Relaxed structures from a DFT study of Cr on Ir's site in Ir (Fm-3m)

They can include metastable forms and reference structures, such as a clean host or a free molecule. Learned potentials proposed many of the starting structures, and made any amorphous part.

A periodic cell (CrIr107, net moment 1.1 μB), relaxed in r2SCAN:
108
Lattice="0 0 11.534 11.534 0 0 0 11.534 0" pbc="T T T"
Ir 3.853 0 0
Cr 7.689 0 0
Ir 11.526 0 0
Ir 1.922 1.921 0
Ir 5.783 1.906 0
Ir 9.596 1.906 0
Ir 7.689 3.837 0
Ir 0.008 3.852 0
Ir 3.837 3.852 0
Ir 1.922 5.767 0
Ir 5.768 5.767 0
Ir 9.61 5.767 0
Ir 0.008 7.682 0
Ir 3.837 7.682 0
Ir 7.689 7.697 0
Ir 1.922 9.613 0
Ir 5.783 9.628 0
Ir 9.596 9.628 0
Ir 1.922 0 1.921
Ir 5.783 0 1.906
Ir 9.596 0 1.906
Ir 3.848 1.922 1.922
Ir 7.689 1.906 1.906
Ir 11.53 1.922 1.922
Ir 1.922 3.844 1.925
Ir 5.768 3.841 1.922
Ir 9.611 3.841 1.922
Ir -0.001 5.767 1.925
Ir 3.845 5.767 1.925
Ir 7.689 5.767 1.921
Ir 1.922 7.69 1.925
Ir 5.768 7.693 1.922
Ir 9.611 7.693 1.922
Ir 3.848 9.612 1.922
Ir 7.689 9.628 1.906
Ir 11.53 9.612 1.922
Ir 7.689 0 3.837
Ir 1.922 1.925 3.844
Ir 5.768 1.922 3.841
Ir 9.611 1.922 3.841
Ir 3.847 3.843 3.843
Ir 11.532 3.843 3.843
Ir 1.922 5.767 3.846
Ir 5.765 5.767 3.844
Ir 9.614 5.767 3.844
Ir 3.847 7.691 3.843
Ir 11.532 7.691 3.843
Ir 1.922 9.609 3.844
Ir 5.768 9.612 3.841
Ir 9.611 9.612 3.841
Ir 0.008 0 3.852
Ir 3.837 0 3.852
Ir 7.689 3.852 3.852
Ir 7.689 7.682 3.852
Ir 1.922 0 5.767
Ir 5.768 0 5.767
Ir 9.61 0 5.767
Ir -0.001 1.925 5.767
Ir 3.845 1.925 5.767
Ir 7.689 1.921 5.767
Ir 1.922 3.846 5.767
Ir 5.765 3.844 5.767
Ir 9.614 3.844 5.767
Ir 0.001 5.767 5.767
Ir 3.843 5.767 5.767
Ir 7.689 5.767 5.767
Ir 1.922 7.688 5.767
Ir 5.765 7.69 5.767
Ir 9.614 7.69 5.767
Ir -0.001 9.609 5.767
Ir 3.845 9.609 5.767
Ir 7.689 9.613 5.767
Ir 0.008 0 7.682
Ir 3.837 0 7.682
Ir 7.689 0 7.697
Ir 1.922 1.925 7.69
Ir 5.768 1.922 7.693
Ir 9.611 1.922 7.693
Ir 3.847 3.843 7.691
Ir 11.532 3.843 7.691
Ir 7.689 3.852 7.682
Ir 1.922 5.767 7.688
Ir 5.765 5.767 7.69
Ir 9.614 5.767 7.69
Ir 3.847 7.691 7.691
Ir 7.689 7.682 7.682
Ir 11.532 7.691 7.691
Ir 1.922 9.609 7.69
Ir 5.768 9.612 7.693
Ir 9.611 9.612 7.693
Ir 1.922 0 9.613
Ir 5.783 0 9.628
Ir 9.596 0 9.628
Ir 3.848 1.922 9.612
Ir 7.689 1.906 9.628
Ir 11.53 1.922 9.612
Ir 1.922 3.844 9.609
Ir 5.768 3.841 9.612
Ir 9.611 3.841 9.612
Ir -0.001 5.767 9.609
Ir 3.845 5.767 9.609
Ir 7.689 5.767 9.613
Ir 1.922 7.69 9.609
Ir 5.768 7.693 9.612
Ir 9.611 7.693 9.612
Ir 3.848 9.612 9.612
Ir 7.689 9.628 9.628
Ir 11.53 9.612 9.612

A periodic cell (CrIr107, net moment 0.8 μB), relaxed in RPBE:
108
Lattice="0 0 11.6576 11.6576 0 0 0 11.6576 0" pbc="T T T"
Ir 3.892 0 0
Cr 7.772 0 0
Ir 11.652 0 0
Ir 1.943 1.941 0
Ir 5.851 1.92 0
Ir 9.692 1.92 0
Ir 0.008 3.894 0
Ir 3.878 3.894 0
Ir 7.772 3.88 0
Ir 1.943 5.829 0
Ir 5.831 5.829 0
Ir 9.713 5.829 0
Ir 0.008 7.764 0
Ir 3.878 7.764 0
Ir 7.772 7.778 0
Ir 1.943 9.717 0
Ir 5.851 9.737 0
Ir 9.692 9.737 0
Ir 1.943 0 1.941
Ir 5.851 0 1.92
Ir 9.692 0 1.92
Ir 3.891 1.942 1.942
Ir 7.772 1.92 1.92
Ir 11.653 1.942 1.942
Ir 1.943 3.885 1.945
Ir 5.83 3.881 1.942
Ir 9.714 3.881 1.942
Ir -0.001 5.829 1.945
Ir 3.887 5.829 1.945
Ir 7.772 5.829 1.941
Ir 1.943 7.773 1.945
Ir 5.83 7.777 1.942
Ir 9.714 7.777 1.942
Ir 3.891 9.716 1.942
Ir 7.772 9.737 1.92
Ir 11.653 9.716 1.942
Ir 0.008 0 3.894
Ir 3.878 0 3.894
Ir 7.772 0 3.88
Ir 1.943 1.945 3.885
Ir 5.83 1.942 3.881
Ir 9.714 1.942 3.881
Ir 3.888 3.884 3.884
Ir 7.772 3.894 3.894
Ir 11.656 3.884 3.884
Ir 1.943 5.829 3.887
Ir 5.827 5.829 3.885
Ir 9.717 5.829 3.885
Ir 3.888 7.774 3.884
Ir 7.772 7.764 3.894
Ir 11.656 7.774 3.884
Ir 1.943 9.713 3.885
Ir 5.83 9.716 3.881
Ir 9.714 9.716 3.881
Ir 1.943 0 5.829
Ir 5.831 0 5.829
Ir 9.713 0 5.829
Ir -0.001 1.945 5.829
Ir 3.887 1.945 5.829
Ir 7.772 1.941 5.829
Ir 1.943 3.887 5.829
Ir 5.827 3.885 5.829
Ir 9.717 3.885 5.829
Ir 0.001 5.829 5.829
Ir 3.885 5.829 5.829
Ir 7.772 5.829 5.829
Ir 1.943 7.77 5.829
Ir 5.827 7.773 5.829
Ir 9.717 7.773 5.829
Ir -0.001 9.713 5.829
Ir 3.887 9.713 5.829
Ir 7.772 9.717 5.829
Ir 0.008 0 7.764
Ir 3.878 0 7.764
Ir 7.772 0 7.778
Ir 1.943 1.945 7.773
Ir 5.83 1.942 7.777
Ir 9.714 1.942 7.777
Ir 3.888 3.884 7.774
Ir 7.772 3.894 7.764
Ir 11.656 3.884 7.774
Ir 1.943 5.829 7.77
Ir 5.827 5.829 7.773
Ir 9.717 5.829 7.773
Ir 3.888 7.774 7.774
Ir 7.772 7.764 7.764
Ir 11.656 7.774 7.774
Ir 1.943 9.713 7.773
Ir 5.83 9.716 7.777
Ir 9.714 9.716 7.777
Ir 1.943 0 9.717
Ir 5.851 0 9.737
Ir 9.692 0 9.737
Ir 3.891 1.942 9.716
Ir 7.772 1.92 9.737
Ir 11.653 1.942 9.716
Ir 1.943 3.885 9.713
Ir 5.83 3.881 9.716
Ir 9.714 3.881 9.716
Ir -0.001 5.829 9.713
Ir 3.887 5.829 9.713
Ir 7.772 5.829 9.717
Ir 1.943 7.773 9.713
Ir 5.83 7.777 9.716
Ir 9.714 7.777 9.716
Ir 3.891 9.716 9.716
Ir 7.772 9.737 9.737
Ir 11.653 9.716 9.716
